Relaxed structures: amorphous Zr46La21Lu17Ba16 oxide

A learned potential made each cell by melting and quenching, and DFT then relaxed it at 0 K.

A cell of the glass, with its volume free (Ba6La8Lu6O61Zr17), relaxed in r2SCAN+rVV10:
98
Lattice="11.3985 0 0 0 11.3985 0 0 0 11.3985" pbc="T T T"
O 9.694 9.041 0.118
Ba 7.631 2.954 0.215
Zr 4.758 6.34 0.174
O 0.008 6.388 0.164
La 9.024 6.778 0.19
O 4.565 10.543 0.197
O 8.486 0.264 0.431
Ba 6.881 9.503 0.37
O 4.931 1.875 0.632
O 3.411 5.027 0.944
O 5.939 5.072 1.348
O 2.068 9.831 1.331
O 4.371 7.981 1.463
Lu 0.272 1.725 1.697
O 2.41 2.55 1.711
O 10.715 11.242 1.696
La 3.362 0.447 1.798
O 8.641 5.079 1.888
Lu 4.52 3.589 2.137
O 9.68 2.369 2.191
O 7.671 7.645 2.241
Ba 1.695 6.347 2.326
Zr 8.81 0.427 2.561
O 7.223 10.556 2.744
O 0.525 3.804 2.763
Zr 6.938 5.943 2.99
Zr 9.973 4.262 3.09
Ba 0.62 9.948 3.394
Zr 4.317 8.56 3.493
O 4.041 10.582 3.558
O 1.149 1.038 3.658
O 7.507 1.618 3.822
O 3.994 1.928 3.807
O 3.223 4.632 3.802
Zr 2.108 2.949 3.865
O 5.232 6.8 3.882
O 6.111 4.173 4.031
O 10.703 6.003 3.976
O 9.65 10.754 4.04
O 2.514 8.011 4.14
Lu 5.918 0.104 4.154
La 8.156 8.893 4.406
O 8.98 3.92 4.754
O 7.759 6.516 4.782
O 5.879 9.382 4.907
Zr 7.091 2.887 5.425
Lu 4.615 5.384 5.399
Zr 9.391 5.808 5.719
O 1.87 2.91 5.91
La 0.853 7.416 5.899
O 5.996 1.142 6.047
O 9.831 7.813 5.98
Ba 10.637 0.774 6.057
La 3.435 0.946 6.151
O 3.334 10.115 6.628
O 8.394 10.35 6.596
O 5.615 3.914 6.698
O 11.248 5.358 6.661
O 2.809 5.631 6.729
O 8.545 2.401 6.911
O 0.146 9.558 6.915
O 5.031 6.964 7.215
O 8.423 5.01 7.269
La 5.589 9.294 7.329
Zr 1.378 4.286 7.443
O 1.376 0.425 7.477
Zr 9.515 9.057 7.729
O 1.691 7.84 7.94
O 7.617 8.249 8.069
Zr 1.94 9.92 8.079
La 7.752 0.659 8.291
O 3.957 1.382 8.341
O 11.386 3.011 8.367
Zr 9.434 3.615 8.501
Zr 3.401 6.797 8.518
Lu 4.727 3.417 8.559
La 6.968 6.18 8.637
O 2.577 3.386 8.928
O 3.828 8.807 8.946
O 10.153 7.505 9.046
O 1.423 5.673 9.062
O 9.683 10.665 9.051
Lu 1.567 1.496 9.227
O 6.065 10.779 9.284
O 8.972 2.104 9.599
O 6.123 2.216 9.557
O 4.682 5.43 9.575
Zr 0.521 7.343 9.848
O 2.788 11.187 9.92
O 8.711 4.867 9.976
O 1.077 9.314 10.041
Zr 4.812 0.651 10.126
O 2.883 7.226 10.695
O 6.585 7.036 10.824
O 0.331 1.229 10.99
Ba 1.419 4.184 11.112
Zr 2.987 9.309 11.07
Zr 10.202 10.885 11.065

A cell of the glass, with its volume free (Ba6La8Lu6O61Zr17), relaxed in r2SCAN+rVV10:
98
Lattice="11.368 0 0 0 11.368 0 0 0 11.368" pbc="T T T"
Lu 11.026 7.84 0.036
O 1.976 8.002 0.229
Zr 3.055 0.799 0.278
O 4.712 4.702 0.273
O 10.097 1.654 0.37
O 1.266 11.222 0.372
Ba 7.239 0.624 0.497
O 7.556 3.643 0.47
O 8.922 7.687 0.487
O 6.883 6.134 0.606
Zr 3.549 6.749 0.589
Zr 10.68 11.103 0.622
La 1.48 3.96 0.866
Zr 8.847 5.634 0.927
O 4.264 10.667 0.935
O 10.971 5.923 0.971
O 4.813 1.836 1.322
Zr 5.858 3.507 1.689
O 10.952 9.243 1.732
O 2.533 5.698 2.048
O 9.391 11.309 2.326
O 4.337 7.666 2.389
O 2.513 1.108 2.555
Ba 2.102 9.355 2.564
La 9.611 2.474 2.701
O 7.179 2.323 2.773
O 9.103 4.916 2.801
Zr 4.579 0.402 2.933
O 0.456 3.481 2.906
O 6.37 10.926 2.93
O 7.852 8.719 3.336
O 5.423 4.378 3.441
La 0.085 5.917 3.369
Zr 9.731 9.548 3.398
Zr 5.779 8.848 3.638
Lu 3.942 5.968 3.798
O 4.084 10.072 3.951
Zr 1.627 2.155 4.158
O 2.916 3.724 4.329
O 9.98 7.649 4.43
O 11.02 1.536 4.456
O 5.878 6.988 4.541
O 0.249 9.743 4.455
O 4.859 1.419 4.644
La 7.479 4.835 4.634
O 2.012 6.656 4.71
La 7.414 0.857 4.84
O 8.836 2.918 4.932
O 9.224 10.535 5.267
O 11.272 5.22 5.498
O 1.881 0.569 5.569
Lu 8.073 8.136 5.556
O 6.285 9.403 5.557
Zr 4.554 3.184 5.687
Zr 11.311 11.302 5.735
O 4.058 5.172 6.026
O 1.256 3.071 6.114
O 6.477 3.193 6.134
Zr 1.944 5.051 6.149
Lu 10.483 3.25 6.219
La 0.062 7.95 6.266
O 7.959 6.17 6.42
Ba 4.311 10.858 6.52
O 6.877 0.516 7.074
Ba 5.244 7.12 7.298
O 0.197 10.088 7.35
O 10.422 1.307 7.373
O 9.221 8.356 7.389
O 4.368 2.31 7.499
O 1.531 6.564 7.486
O 10.535 4.562 8.017
Zr 6.537 2.266 8.119
O 2.334 4.212 8.206
La 8.948 10.711 8.23
Ba 1.706 1.688 8.283
Lu 9.046 6.245 8.299
O 4.01 9.094 8.385
O 7.68 3.934 8.535
O 5.107 5.362 9.034
Zr 0.804 5.375 9.127
O 7.974 1.254 9.341
O 7.243 6.888 9.32
Ba 1.644 9.293 9.273
O 11.03 7.068 9.385
La 9.603 2.926 9.731
Zr 3.818 4.03 9.666
O 3.302 0.059 9.796
O 5.622 2.904 9.875
Zr 6.709 4.806 10.189
Lu 4.74 9.833 10.217
O 0.335 3.751 10.263
O 8.96 5.164 10.344
O 6.873 9.859 10.266
O 10.213 10.099 10.363
O 2.447 5.516 10.512
O 2.76 2.599 10.778
O 5.024 7.901 11.043
Zr 7.108 7.936 10.953

A cell of the glass, with its volume free (Ba6La7Lu7O61Zr17), relaxed in r2SCAN+rVV10:
98
Lattice="11.4294 0 0 0 11.4294 0 0 0 11.4294" pbc="T T T"
O 0.112 0.833 0.081
O 9.108 11.044 0.26
O 1.033 5.068 0.525
Ba 3.82 0.426 0.713
O 9.668 4.22 0.657
O 5.345 4.542 0.835
Lu 10.685 6.204 0.761
O 3.318 6.905 0.828
O 2.357 2.591 0.903
La 5.823 7.121 1.11
La 11.243 9.857 1.057
O 7.644 8.729 1.293
La 0.044 2.72 1.579
La 3.145 4.461 1.796
O 1.914 10.117 1.955
Ba 7.58 3.668 2.152
O 0.506 7.591 2.152
O 6.082 1.58 2.453
Zr 2.657 8.083 2.468
O 4.65 8.406 2.654
Ba 7.8 11.035 2.697
O 9.555 2.073 2.856
O 9.888 5.879 2.872
O 6.685 6.078 2.972
O 10.571 10.406 3.132
O 3.811 0.072 3.313
O 0.803 1.355 3.502
O 2.565 6.332 3.476
O 0.956 4.063 3.552
O 3.692 3.129 3.724
Lu 0.358 6.175 3.835
Zr 1.918 11.062 3.792
Zr 5.056 1.501 4.06
Lu 8.328 6.634 4.107
O 8.278 8.733 4.296
O 2.503 9.16 4.345
Zr 10.308 1.468 4.522
Ba 4.879 5.391 4.749
O 9.017 0.065 4.933
Zr 1.991 2.973 4.913
Zr 10.007 9.533 4.869
Ba 5.08 9.152 5.045
O 6.133 0.102 5.117
O 11.126 7.793 5.145
O 5.903 2.951 5.449
O 2.788 1.021 5.529
O 0.513 10.602 5.505
O 7.423 5.455 5.634
O 9.061 2.638 5.832
O 0.379 2.114 5.978
O 3.242 7.299 6.25
Lu 1.53 8.531 6.157
O 3.011 3.885 6.386
Lu 7.638 0.145 6.691
Zr 7.374 3.792 6.706
O 11.208 4.87 6.669
O 9.109 9.887 6.755
Zr 1.343 0.43 7.05
La 4.558 1.993 7.387
Lu 10.424 2.975 7.41
O 9.047 7.281 7.724
O 2.151 10.004 7.656
O 7.271 1.967 7.79
La 3.582 5.786 7.81
O 5.831 7.584 7.759
O 5.733 11.231 7.949
O 5.706 4.339 8.045
O 0.143 8.103 7.985
O 11.085 0.831 8.125
O 8.887 4.462 8.101
Zr 10.788 6.105 8.124
O 2.552 1.374 8.269
Zr 9.77 9.146 8.413
Zr 7.322 7.02 8.898
O 1.227 5.516 8.958
La 4.725 9.47 9.071
O 8.482 11.043 9.132
O 2.934 7.681 9.279
Zr 1.498 9.18 9.489
Lu 6.742 1.041 9.678
O 10.189 2.651 9.691
O 4.874 2.182 9.825
O 11.089 10.12 9.78
Ba 1.672 2.942 9.923
O 8.708 8.354 9.919
Zr 10.213 0.584 10.056
O 3.632 4.92 10.147
O 10.064 5.875 10.064
Zr 8.895 4.155 10.228
O 7.132 5.482 10.232
Zr 5.532 4.046 10.316
O 6.235 8.165 10.318
O 2.861 10.193 10.414
Zr 2.103 6.357 10.675
O 7.346 2.862 10.751
O 0.69 7.839 10.925
O 6.011 10.841 10.887
Zr 7.674 9.681 11.038

A cell of the glass, with its volume free (Ba6La8Lu6O61Zr17), relaxed in r2SCAN+rVV10:
98
Lattice="11.3664 0 0 0 11.3664 0 0 0 11.3664" pbc="T T T"
Zr 10.247 11.029 0.378
Zr 9.169 4.263 0.62
O 4.286 4.784 0.612
O 9.086 9.147 0.554
O 7.189 4.643 0.665
O 1.416 4.307 0.753
O 9.174 6.256 0.929
O 5.517 7.921 1.203
O 0.278 9.811 1.168
O 6.571 1.966 1.258
Zr 7.173 6.649 1.509
O 3.548 10.301 1.577
Zr 4.906 0.497 1.732
O 10.707 1.06 1.703
O 3.912 2.368 1.706
Zr 5.664 3.792 1.779
Zr 2.66 5.701 1.75
La 10.424 7.969 2.225
O 6.193 10.387 2.179
O 9.697 3.789 2.458
O 5.966 5.592 2.684
Zr 4.562 8.911 2.748
O 0.923 6.326 2.913
O 3.382 7.205 2.917
Ba 8.45 0.768 3.01
La 0.5 3.275 3.046
Ba 1.498 10.994 3.088
O 8.13 7.306 3.171
O 2.844 4.333 3.288
O 4.491 0.721 3.749
O 9.214 9.557 3.698
O 5.713 3.246 3.763
Zr 3.73 2.626 3.932
O 0.31 8.9 4.151
O 1.941 1.844 4.329
Zr 1.747 7.49 4.431
O 5.655 8.529 4.407
O 3.032 9.216 4.392
O 10.892 0.521 4.808
Zr 7.646 8.583 4.824
Ba 8.941 4.9 4.874
Ba 5.247 5.618 5.021
O 8.723 2.312 5.064
Zr 10.299 10.071 5.342
O 0 3.591 5.406
O 7.965 10.695 5.525
Ba 6.374 1.471 5.735
O 7.444 6.759 5.768
O 0.279 6.626 5.91
O 2.995 6.745 5.935
O 3.815 3.259 6.035
Zr 10.317 2.017 6.16
La 4.246 8.943 6.361
O 9.237 8.586 6.48
La 2.583 1.25 6.736
O 0.461 9.475 6.761
O 4.357 11.147 6.829
O 6.874 3.701 6.909
O 6.53 9.066 6.9
La 1.668 4.978 7.005
O 9.794 11.287 7.312
Zr 10.926 7.675 7.504
Zr 7.937 10.425 7.645
O 0.481 1.461 7.654
O 9.623 3.189 7.757
Lu 7.469 7.352 7.828
Lu 4.99 3.763 7.951
O 6.175 5.786 8.399
O 9.356 6.478 8.395
Zr 0.242 10.789 8.4
O 3.839 1.953 8.637
O 0.942 6.529 8.564
O 6.776 0.341 8.739
Lu 7.946 4.238 8.656
O 2.246 10.816 8.736
O 3.565 4.921 9.029
Lu 4.472 11.146 9.004
O 8.169 9.092 9.104
O 10.95 9.016 9.22
O 1.24 3.743 9.275
Lu 10.793 2.619 9.415
O 4.743 9.006 9.535
O 6.176 3.216 9.669
O 11.073 0.506 10.114
La 4.849 6.571 10.215
O 8.71 2.804 10.428
Zr 0.886 5.626 10.436
Lu 9.434 7.625 10.414
O 10.434 4.638 10.455
Zr 7 1.586 10.586
La 3.135 3.113 10.598
O 7.218 7.193 10.742
Ba 2.007 9.055 10.865
O 5.188 0.424 10.974
La 6.772 9.572 11.145
O 8.256 0.185 11.345
O 2.599 6.639 11.266
O 0.005 7.182 11.269

A cell of the glass, with its volume free (Ba6La8Lu6O61Zr17), relaxed in r2SCAN+rVV10:
98
Lattice="11.5691 0 0 0 11.5691 0 0 0 11.5691" pbc="T T T"
O 3.889 1.941 0.006
O 7.718 8.715 0.064
La 9.677 9.928 0.133
Zr 5.635 3.264 0.235
La 9.669 4.709 0.472
O 5.466 7.17 0.517
O 11.424 0.116 0.567
Ba 2.132 10.032 0.645
O 7.577 3.572 0.797
O 0.284 5.398 0.794
O 10.825 7.878 1.016
Zr 8.195 1.497 1.284
O 10.156 2.438 1.306
O 6.156 1.38 1.422
O 5.059 9.759 1.711
O 1.725 2.823 1.902
O 4.73 3.809 1.928
O 8.368 11.196 2.061
Zr 0.296 1.237 2.233
Lu 3.656 1.709 2.235
Ba 7.704 6.948 2.253
O 2.061 0.274 2.616
O 1.644 8.393 2.632
Zr 0.186 6.977 2.658
O 10.046 5.484 2.792
Lu 6.236 11.12 2.774
Ba 3.825 7.086 2.92
O 1.716 5.715 3.208
O 8.298 1.982 3.468
O 11.033 0.026 3.558
Zr 9.438 3.732 3.671
O 4.965 0.854 3.795
O 11.402 2.754 3.777
Zr 1.694 3.844 3.77
O 7.614 4.705 3.788
La 5.974 3.114 3.982
O 3.45 3 4.071
Lu 9.132 0.075 4.435
O 11.207 7.715 4.5
O 7.292 10.566 4.521
O 7.453 7.49 4.57
Ba 1.18 10.17 4.635
O 9.579 3.801 5.586
O 3.767 6.543 5.632
O 1.378 3.839 5.715
Zr 7.752 9.045 5.747
O 9.721 9.84 5.718
Ba 3.698 1.311 6.033
Lu 11.278 2.346 6.003
La 7.896 5.535 6.099
O 6.168 3.447 6.325
O 9.605 0.894 6.413
O 1.24 0.891 6.495
Zr 10.965 7.953 6.458
O 5.914 8.937 6.517
O 8.886 7.712 7.012
O 1.401 7.794 7.034
Zr 4.593 7.472 7.103
La 1.73 5.536 7.229
O 10.928 6.025 7.151
O 0.017 9.792 7.421
O 6.185 6.264 7.543
O 7.729 10.464 7.639
O 3.831 9.365 7.739
Zr 9.868 10.745 7.78
O 5.276 0.55 7.899
O 11.5 3.219 7.929
Ba 7.842 1.994 8.07
Zr 5.745 10.184 8.228
La 5.156 4.248 8.336
O 8.449 4.776 8.282
Lu 1.34 1.562 8.568
O 3.299 2.606 8.555
O 3.675 6.305 8.603
Lu 1.859 9.48 8.569
Zr 10.414 4.734 8.705
O 10.823 0.57 9.006
La 8.148 7.571 9.229
O 5.998 8.408 9.391
O 9.523 9.488 9.418
O 2.576 11.506 9.354
O 0.834 5.38 9.536
Zr 4.328 1.057 9.722
O 5.916 2.515 9.826
O 9.843 3.342 10.195
O 10.001 6.267 10.242
O 0.867 8.714 10.279
O 5.494 10.961 10.257
O 0.935 2.309 10.587
Zr 4.1 6.835 10.616
O 4.628 4.745 10.729
O 3.781 8.813 10.729
Zr 10.645 1.565 10.758
Zr 0.387 6.885 10.897
O 8.774 0.697 11.093
La 2.157 4.021 11.428
Zr 5.722 9.221 11.436
O 2.427 6.513 11.564

A cell of the glass, with its volume free (Ba6La8Lu6O61Zr17), relaxed in r2SCAN+rVV10:
98
Lattice="11.5684 0 0 0 11.5684 0 0 0 11.5684" pbc="T T T"
O 10.536 4.168 0.02
O 2.137 9.506 0.073
Ba 2.992 2.698 0.181
O 0.982 1.024 0.379
O 9.248 6.718 0.437
La 5.537 11.388 0.498
O 9.201 1.486 0.592
Zr 1.768 7.635 0.922
Lu 11.084 2.441 1.052
Zr 10.7 5.632 1.41
O 11.306 8.418 1.446
O 7.797 10.897 1.416
O 6.5 1.72 1.542
Lu 5.469 6.108 1.474
O 4.315 4.239 1.83
O 3.424 6.849 1.808
O 7.067 4.65 1.856
La 0.743 10.822 1.883
O 1.468 3.257 2.191
O 0.904 6.216 2.438
O 3.809 10.958 2.439
Zr 8.356 1.014 2.458
Zr 5.92 3.251 2.739
O 10.593 3.833 2.753
O 10.536 1.006 2.91
O 1.73 8.755 2.852
Lu 2.584 5.015 2.986
Ba 8.192 8.741 3.014
O 5.925 7.467 3.093
O 9.955 6.719 3.154
Zr 11.517 7.901 3.556
La 3.9 8.633 3.566
O 7.548 2.344 3.85
O 1.574 0.904 3.942
O 4.451 2.188 3.948
Zr 0.491 2.639 3.931
O 10.82 9.786 3.965
Zr 3.576 0.326 4.133
O 8.367 11.335 4.131
O 5.854 4.732 4.261
Ba 8.78 4.65 4.333
O 3.186 6.204 4.747
O 1.565 4.057 4.905
Zr 10.234 0.012 5.045
O 5.335 11.284 5.02
Zr 6.004 6.617 5.127
O 7.868 7.075 5.223
O 2.926 10.253 5.346
O 10.771 2.001 5.441
Lu 6.917 1.032 5.511
O 0.37 7.357 5.492
O 4.985 8.253 5.59
La 4.408 3.677 5.83
Zr 1.709 5.888 6.176
O 8.747 0.543 6.603
O 11.124 10.741 6.631
O 6.318 2.798 6.679
La 1.296 9.353 6.704
O 9.015 4.467 6.919
O 5.731 5.52 6.882
La 4.855 9.924 7.038
O 3.087 4.82 7.271
Ba 9.357 7.3 7.304
O 6.183 0.295 7.607
La 10.025 2.407 7.724
O 0.522 4.845 7.705
O 2.003 7.239 7.687
Zr 7.253 4.411 7.828
O 3.694 2.247 7.865
O 7.498 9.263 8.008
Zr 1.955 3.381 8.3
Zr 7.987 11.14 8.305
O 2.829 10.063 8.544
O 0.554 2.053 8.661
Zr 5.525 1.912 8.813
O 7.899 2.673 8.816
O 4.889 8.134 8.775
O 7.633 6.155 8.901
La 4.403 5.838 9.088
O 9.676 0.172 9.301
O 5.65 3.875 9.32
O 11.074 7.964 9.308
Lu 0.967 6.315 9.393
Ba 0.689 11.327 9.69
O 2.322 4.424 9.906
Lu 6.802 8.045 9.905
Zr 3.519 8.987 10.114
O 7.144 11.558 10.147
O 4.62 1.185 10.429
O 2.729 7.17 10.508
O 8.509 9.147 10.744
O 5.849 6.429 11.03
Ba 7.95 4.327 11.086
O 5.221 9.336 11.108
Zr 10.303 8.262 11.176
Zr 8.922 11.245 11.186
O 0.332 6.549 11.458
O 10.703 10.357 11.557
